Relaxed structures from a DFT study of these cases:
- rutile TiO2 with 1 Zn for Ti and 1 W for Ti in 8 formula units; lowest arrangement found, stress-free
- anatase TiO2 with 1 Zn for Ti and 1 W for Ti in 8 formula units; lowest arrangement found, stress-free
- α-PbO2-type TiO2 with 1 Zn for Ti and 1 W for Ti in 8 formula units; lowest arrangement found, stress-free

They can include metastable forms, forms that only their symmetry keeps from distorting, and reference structures, such as a clean host or a free molecule. Many lattices were held, and may come from another functional. Learned potentials proposed many of the starting structures, and made any amorphous part.

A crystal, started in the rutile structure (Ti6WZnO16), loosely relaxed in PBEsol with the lattice free:
{"group": "Cm", "cell": {"a": 13.567, "b": 6.489, "c": 6.601, "beta": 119.08}, "sites": [["O", "2a", 0.1314, 0.5, 0.436], ["O", "2a", 0.1327, 0, 0.323], ["O", "2a", 0.1331, 0.5, 0.8302], ["O", "2a", 0.1331, 0, 0.9315], ["O", "2a", 0.3753, 0, 0.1782], ["O", "2a", 0.3764, 0, 0.5651], ["O", "2a", 0.3801, 0.5, 0.0695], ["O", "2a", 0.3808, 0.5, 0.692], ["O", "4b", 0.0043, 0.3054, 0.0029], ["O", "4b", 0.0139, 0.2053, 0.5106], ["O", "4b", 0.2459, 0.2924, 0.2459], ["O", "4b", 0.2571, 0.1949, 0.753], ["Ti", "2a", 0.015, 0.5, 0.5319], ["Ti", "2a", 0.1211, 0, 0.6002], ["Ti", "2a", 0.1245, 0.5, 0.1415], ["Ti", "2a", 0.2588, 0.5, 0.7589], ["Ti", "2a", 0.3737, 0, 0.8564], ["Ti", "2a", 0.494, 0.5, 0.9964], ["W", "2a", 0.2532, 0, 0.2304], ["Zn", "2a", 0.3796, 0.5, 0.3818]]}

A crystal, started in the rutile structure (16 O, 6 Ti, 1 W and 1 Zn atoms), loosely relaxed in PBEsol with the lattice free:
24
Lattice="4.6124 4.6133 -0.0115 4.6423 -4.6432 -0.0012 -4.6191 0.0217 -5.9204" pbc="T T T"
O -1.402 -1.386 -5.821
Ti 4.581 -0.049 -5.811
O 1.401 1.418 -5.841
Ti 2.238 2.251 -4.469
Zn 2.341 -2.272 -4.383
O 3.731 0.907 -4.387
O 0.89 3.749 -4.386
O 0.9 -0.847 -4.332
O -0.875 0.926 -4.331
W -0.077 -0.034 -2.948
Ti 4.694 0.069 -2.92
O 1.412 1.429 -2.916
O 3.235 3.254 -2.926
O 1.387 -3.236 -2.772
O 3.284 -1.338 -2.788
O 3.759 -3.704 -1.496
Ti 2.378 -2.223 -1.522
O 0.919 -0.862 -1.494
O 5.537 -0.906 -1.386
O 3.722 0.909 -1.382
Ti 2.239 2.233 -1.315
O 3.256 3.278 -0.083
Ti 4.612 -0.04 -0.031
O 1.35 1.371 -0.033

A crystal, started in the rutile structure (16 O, 6 Ti, 1 W and 1 Zn atoms), relaxed in PBEsol with the lattice free:
24
Lattice="4.6622 4.6624 0.0089 4.5875 -4.5877 0.0006 -4.631 -0.0428 -5.9371" pbc="T T T"
O -1.445 -1.417 -5.912
O 1.42 1.45 -5.922
O 1.29 -3.274 -5.798
O 3.238 -1.329 -5.807
Ti 2.227 -2.318 -4.578
O 0.885 -0.876 -4.464
O -0.902 0.91 -4.466
O 3.673 0.972 -4.428
W 2.429 2.431 -4.437
O 0.946 3.7 -4.427
O 1.39 1.421 -3.109
O 3.272 3.302 -3.093
O 1.362 -3.206 -2.961
Ti 0.085 0.112 -3.026
O 3.189 -1.379 -2.938
Ti 4.567 -0.03 -2.867
Ti 2.252 -2.328 -1.639
O 3.686 -3.683 -1.492
O 0.884 -0.881 -1.499
O 5.489 -0.829 -1.473
O 3.74 0.923 -1.481
Zn 2.293 2.312 -1.419
Ti 4.619 4.616 -0.065
Ti 4.699 0.162 -0.026

A crystal, started in the rutile structure (Ti6WZnO16), relaxed in r2SCAN+rVV10 with the lattice free:
{"group": "Cm", "cell": {"a": 13.587, "b": 6.478, "c": 6.572, "beta": 118.8}, "sites": [["O", "2a", 0.2458, 0.5, 0.0537], ["O", "2a", 0.2472, 0.5, 0.4472], ["O", "2a", 0.2588, 0, 0.556], ["O", "2a", 0.2599, 0, 0.9595], ["O", "2a", 0.4866, 0.5, 0.6998], ["O", "2a", 0.4879, 0.5, 0.2845], ["O", "2a", 0.4953, 0, 0.8034], ["O", "2a", 0.4972, 0, 0.1906], ["O", "4b", 0.1225, 0.3092, 0.6249], ["O", "4b", 0.124, 0.1947, 0.1254], ["O", "4b", 0.3714, 0.2967, 0.875], ["O", "4b", 0.374, 0.1948, 0.3744], ["Ti", "2a", 0.0002, 0.5, 0.4823], ["Ti", "2a", 0.0035, 0, 0.0149], ["Ti", "2a", 0.1355, 0.5, 0.1463], ["Ti", "2a", 0.2392, 0.5, 0.7541], ["Ti", "2a", 0.2525, 0, 0.233], ["Ti", "2a", 0.3833, 0.5, 0.3938], ["W", "2a", 0.3718, 0, 0.8517], ["Zn", "2a", 0.1178, 0, 0.6256]]}

A crystal, started in the rutile structure (Ti6WZnO16), relaxed in LDA with the lattice free:
{"group": "Cm", "cell": {"a": 13.448, "b": 6.436, "c": 6.518, "beta": 118.91}, "sites": [["O", "2a", 0.2463, 0.5, 0.0533], ["O", "2a", 0.247, 0.5, 0.4473], ["O", "2a", 0.2583, 0, 0.555], ["O", "2a", 0.2596, 0, 0.9607], ["O", "2a", 0.4869, 0.5, 0.6998], ["O", "2a", 0.4876, 0.5, 0.2829], ["O", "2a", 0.4963, 0, 0.8035], ["O", "2a", 0.4967, 0, 0.1908], ["O", "4b", 0.1226, 0.308, 0.6249], ["O", "4b", 0.1239, 0.1953, 0.1255], ["O", "4b", 0.3714, 0.2982, 0.874], ["O", "4b", 0.374, 0.1952, 0.3752], ["Ti", "2a", 0.0005, 0.5, 0.4884], ["Ti", "2a", 0.0036, 0, 0.0109], ["Ti", "2a", 0.135, 0.5, 0.1429], ["Ti", "2a", 0.2403, 0.5, 0.7506], ["Ti", "2a", 0.2523, 0, 0.2391], ["Ti", "2a", 0.3828, 0.5, 0.3898], ["W", "2a", 0.3718, 0, 0.8578], ["Zn", "2a", 0.1174, 0, 0.6233]]}

A crystal, started in the columbite structure (16 O, 6 Ti, 1 W and 1 Zn atoms), loosely relaxed in PBEsol with the lattice free:
24
Lattice="0.0115 -0.0055 4.911 4.6044 5.5868 0.0045 -4.5312 5.5262 -0.0169" pbc="T T T"
O -1.288 2.206 0.369
O -0.99 4.929 0.387
O 3.527 4.892 0.393
O -1.206 7.696 0.37
Ti -2.248 3.735 1.164
Ti 2.365 3.848 1.235
Ti 0.186 6.537 1.188
Zn -0.061 0.951 1.267
O 1.292 7.693 2.046
O 1.325 2.202 2.147
O -3.458 4.832 2.08
O 1.067 4.954 2.07
O -1.185 3.465 2.847
O -1.161 8.981 2.847
O -1.012 6.253 2.889
O 3.554 6.227 3.004
Ti 0.08 10.164 3.609
Ti 0.001 4.58 3.7
W -2.264 7.375 3.668
Ti 2.428 7.434 3.714
O -3.389 6.209 4.435
O 1.287 3.441 4.525
O 1.087 6.252 4.514
O 1.288 9.079 4.52

A crystal, started in the columbite structure (16 O, 6 Ti, 1 W and 1 Zn atoms), loosely relaxed in PBEsol with the lattice free:
24
Lattice="0.0008 0 4.9134 4.5827 5.5672 0.0008 -4.5595 5.548 -0.0008" pbc="T T T"
O 3.605 4.941 0.346
O -1.226 2.076 0.404
O -1.074 4.846 0.381
O -1.218 7.566 0.374
W -0.013 0.917 1.176
Zn 2.271 3.738 1.197
Ti -2.263 3.753 1.236
Ti -0.005 6.394 1.271
O 1.153 2 2.026
O -3.543 4.876 2.03
O 1.245 7.65 2.033
O 0.951 4.92 2.06
O -1.281 3.401 2.823
O -1.09 6.222 2.823
O 3.514 6.182 2.784
O -1.198 8.94 2.915
Ti 0.04 4.544 3.642
Ti 2.161 7.376 3.621
Ti -2.154 7.459 3.744
Ti -0.025 10.071 3.687
O 1.186 3.381 4.381
O -3.525 6.203 4.529
O 1.052 6.192 4.493
O 1.268 8.941 4.497

A crystal, started in the columbite structure (Ti6WZnO16), relaxed in PBEsol with the lattice free:
{"group": "C2", "cell": {"a": 9.125, "b": 11.118, "c": 4.91, "beta": 90.36}, "sites": [["O", "4c", 0.1129, 0.0587, 0.8318], ["O", "4c", 0.114, 0.9408, 0.3305], ["O", "4c", 0.1155, 0.4329, 0.3201], ["O", "4c", 0.1167, 0.5562, 0.8485], ["O", "4c", 0.1293, 0.3126, 0.8355], ["O", "4c", 0.1348, 0.8097, 0.8291], ["O", "4c", 0.1353, 0.1893, 0.332], ["O", "4c", 0.1465, 0.6978, 0.32], ["Ti", "2a", 0, 0.9173, 0], ["Ti", "2b", 0, 0.09, 0.5], ["Ti", "4c", 0.2381, 0.8307, 0.5018], ["Ti", "4c", 0.2479, 0.6609, 0.0005], ["W", "2a", 0, 0.4174, 0], ["Zn", "2b", 0, 0.5937, 0.5]]}

A crystal, started in the columbite structure (Ti6WZnO16), loosely relaxed in r2SCAN+rVV10 with the lattice free:
{"group": "C2", "cell": {"a": 9.114, "b": 11.113, "c": 4.913, "beta": 90.39}, "sites": [["O", "4c", 0.1133, 0.0583, 0.8313], ["O", "4c", 0.1146, 0.9413, 0.33], ["O", "4c", 0.1156, 0.4341, 0.3193], ["O", "4c", 0.1169, 0.5556, 0.848], ["O", "4c", 0.1285, 0.3124, 0.835], ["O", "4c", 0.1343, 0.8092, 0.8285], ["O", "4c", 0.135, 0.1898, 0.3315], ["O", "4c", 0.146, 0.6983, 0.3194], ["Ti", "2a", 0, 0.917, 0], ["Ti", "2b", 0, 0.0902, 0.5], ["Ti", "4c", 0.2383, 0.8309, 0.5023], ["Ti", "4c", 0.2473, 0.6604, 0.0008], ["W", "2a", 0, 0.4168, 0], ["Zn", "2b", 0, 0.5933, 0.5]]}

A crystal, started in the columbite structure (Ti6WZnO16), loosely relaxed in LDA with the lattice free:
{"group": "C2", "cell": {"a": 9.045, "b": 11.007, "c": 4.874, "beta": 90.32}, "sites": [["O", "4c", 0.1131, 0.0588, 0.8321], ["O", "4c", 0.1139, 0.9414, 0.3311], ["O", "4c", 0.1155, 0.4332, 0.3217], ["O", "4c", 0.1166, 0.5561, 0.8472], ["O", "4c", 0.1303, 0.3119, 0.8353], ["O", "4c", 0.1348, 0.8094, 0.8301], ["O", "4c", 0.1356, 0.1898, 0.3322], ["O", "4c", 0.1451, 0.6972, 0.3208], ["Ti", "2a", 0, 0.9178, 0], ["Ti", "2b", 0, 0.0892, 0.5], ["Ti", "4c", 0.2384, 0.8302, 0.5013], ["Ti", "4c", 0.2478, 0.662, 0.0006], ["W", "2a", 0, 0.4181, 0], ["Zn", "2b", 0, 0.5929, 0.5]]}
